Relaxed point defects in CuAsS (Pnma)

Each is one defect in a periodic cell, named by the atoms that it adds and removes. Nearby atoms may have rearranged, and its site needn't be the most stable one. Unless it was free, the lattice is the bulk crystal's, which may come from another functional.

One Cu vacancy (As16Cu15S16), relaxed in r2SCAN:
47
Lattice="0 7.5398 -5.4098 0 -15.0796 0 -11.34 0 0" pbc="T T T"
Cu -9.366 -2.854 -5.08
Cu -9.363 0.942 -5.051
Cu -9.366 4.739 -5.08
As -5.511 -6.597 -4.56
As -5.527 -2.836 -4.589
As -5.529 0.942 -4.59
As -5.527 4.721 -4.589
S -1.858 -6.597 -4.467
S -1.907 -2.831 -4.487
S -1.906 0.942 -4.48
S -1.907 4.716 -4.487
S -7.548 -6.597 -3.657
As -11.096 -6.597 -3.58
S -7.589 -2.822 -3.638
S -7.585 0.942 -3.625
S -7.589 4.707 -3.638
As -11.186 -2.832 -3.533
As -11.19 0.942 -3.515
As -11.186 4.717 -3.533
Cu -3.689 -10.369 -3.067
Cu -3.649 -6.597 -3.054
Cu -3.689 -2.825 -3.067
Cu -3.693 0.942 -3.064
Cu -7.648 -8.459 -2.37
Cu -7.648 -4.735 -2.37
Cu -7.696 -0.95 -2.325
Cu -7.696 2.835 -2.325
As -0.127 -12.238 -1.878
As -0.14 -8.449 -1.914
As -0.14 -4.746 -1.914
As -0.127 -0.956 -1.878
S -3.769 -12.252 -1.77
S -3.761 -8.484 -1.772
S -3.761 -4.711 -1.772
S -3.769 -0.942 -1.77
S -9.463 -12.288 -0.915
S -9.428 -8.482 -0.936
S -9.428 -4.712 -0.936
S -9.463 -0.906 -0.915
As -5.834 -12.265 -0.814
As -5.829 -8.488 -0.822
As -5.829 -4.706 -0.822
As -5.834 -0.93 -0.814
Cu -1.975 -12.262 -0.366
Cu -1.965 -8.482 -0.371
Cu -1.965 -4.713 -0.371
Cu -1.975 -0.932 -0.366
